Relaxed crystal structures

Rb2Cd(SeO3)2 (R-3m), relaxed in HSE06:
{"group": "R-3m", "cell": {"a": 5.782, "c": 19.899}, "sites": [["Rb", "6c", 0, 0, 0.197], ["Cd", "3a", 0, 0, 0], ["Se", "6c", 0, 0, 0.3728], ["O", "18h", 0.1533, 0.8467, 0.5916]]}

Rb2PtO2 (Immm), relaxed in HSE06:
{"group": "Immm", "cell": {"a": 9.179, "b": 6.192, "c": 3.219}, "sites": [["Pt", "2a", 0, 0, 0], ["Rb", "4f", 0.3242, 0, 0.5], ["O", "4h", 0, 0.208, 0.5]]}

RbTlO (C2/m), relaxed in HSE06:
{"group": "C2/m", "cell": {"a": 13.652, "b": 3.714, "c": 6.472, "beta": 106.73}, "sites": [["Tl", "4i", 0.3545, 0, 0.1459], ["Rb", "4i", 0.1261, 0, 0.3455], ["O", "4i", 0.2501, 0, 0.7937]]}

RbTlBi2O4 (C2), relaxed in HSE06:
{"group": "C2", "cell": {"a": 7.687, "b": 10.405, "c": 5.787, "beta": 126.51}, "sites": [["Bi", "2a", 0, 0.097, 0], ["Bi", "2b", 0, 0.9251, 0.5], ["Rb", "2a", 0, 0.6571, 0], ["Tl", "2b", 0, 0.3913, 0.5], ["O", "4c", 0.2016, 0.9755, 0.9739], ["O", "4c", 0.208, 0.0413, 0.4717]]}

RbBi2AuO4 (C2), relaxed in HSE06:
{"group": "C2", "cell": {"a": 7.95, "b": 10.579, "c": 5.962, "beta": 126.12}, "sites": [["Bi", "2a", 0, 0.097, 0], ["Bi", "2b", 0, 0.935, 0.5], ["Rb", "2a", 0, 0.7067, 0], ["Au", "2b", 0, 0.4662, 0.5], ["O", "4c", 0.1719, 1.0571, 0.819], ["O", "4c", 0.1929, -0.0356, 0.3181]]}

Rb2Hf2O5 (C2/m), relaxed in HSE06:
{"group": "C2/m", "cell": {"a": 12.29, "b": 3.961, "c": 7.204, "beta": 98.22}, "sites": [["Rb", "4i", 0.3915, 0, 0.1268], ["Hf", "4i", 0.1461, 0, 0.4091], ["O", "2c", 0, 0, 0.5], ["O", "4i", 0.129, 0, 0.1477], ["O", "4i", 0.3191, 0, 0.5096]]}

RbHgAsO4 (I-4), relaxed in HSE06:
{"group": "I-4", "cell": {"a": 5.971, "c": 7.451}, "sites": [["Hg", "2a", 0, 0, 0], ["As", "2c", 0, 0.5, 0.25], ["Rb", "2d", 0, 0.5, 0.75], ["O", "8g", 0.1375, 0.3112, 0.1213]]}

RbTlGeO4 (I-4), relaxed in HSE06:
{"group": "I-4", "cell": {"a": 5.938, "c": 7.555}, "sites": [["Tl", "2a", 0, 0, 0], ["Ge", "2c", 0, 0.5, 0.25], ["Rb", "2d", 0, 0.5, 0.75], ["O", "8g", 0.1342, 0.2928, 0.1214]]}

RbPb2AuO4 (P4mm), relaxed in HSE06:
{"group": "P4mm", "cell": {"a": 5.908, "c": 6.309}, "sites": [["Au", "1a", 0, 0, 0.99], ["Pb", "2c", 0.5, 0, 0.1734], ["Rb", "1b", 0.5, 0.5, 0.7391], ["O", "4d", 0.2365, 0.2365, 0.0038]]}

RbPbGaO4 (I-4), relaxed in HSE06:
{"group": "I-4", "cell": {"a": 5.944, "c": 7.822}, "sites": [["Pb", "2a", 0, 0, 0], ["Ga", "2c", 0, 0.5, 0.25], ["Rb", "2d", 0, 0.5, 0.75], ["O", "8g", 0.1318, 0.2721, 0.1245]]}

RbTlPtO2 (Imm2), relaxed in HSE06:
{"group": "Imm2", "cell": {"a": 3.171, "b": 5.808, "c": 10.137}, "sites": [["Pt", "2a", 0, 0, 0], ["Tl", "2b", 0, 0.5, 0.1457], ["Rb", "2b", 0, 0.5, 0.8144], ["O", "4d", 0, 0.2765, 0.4964]]}
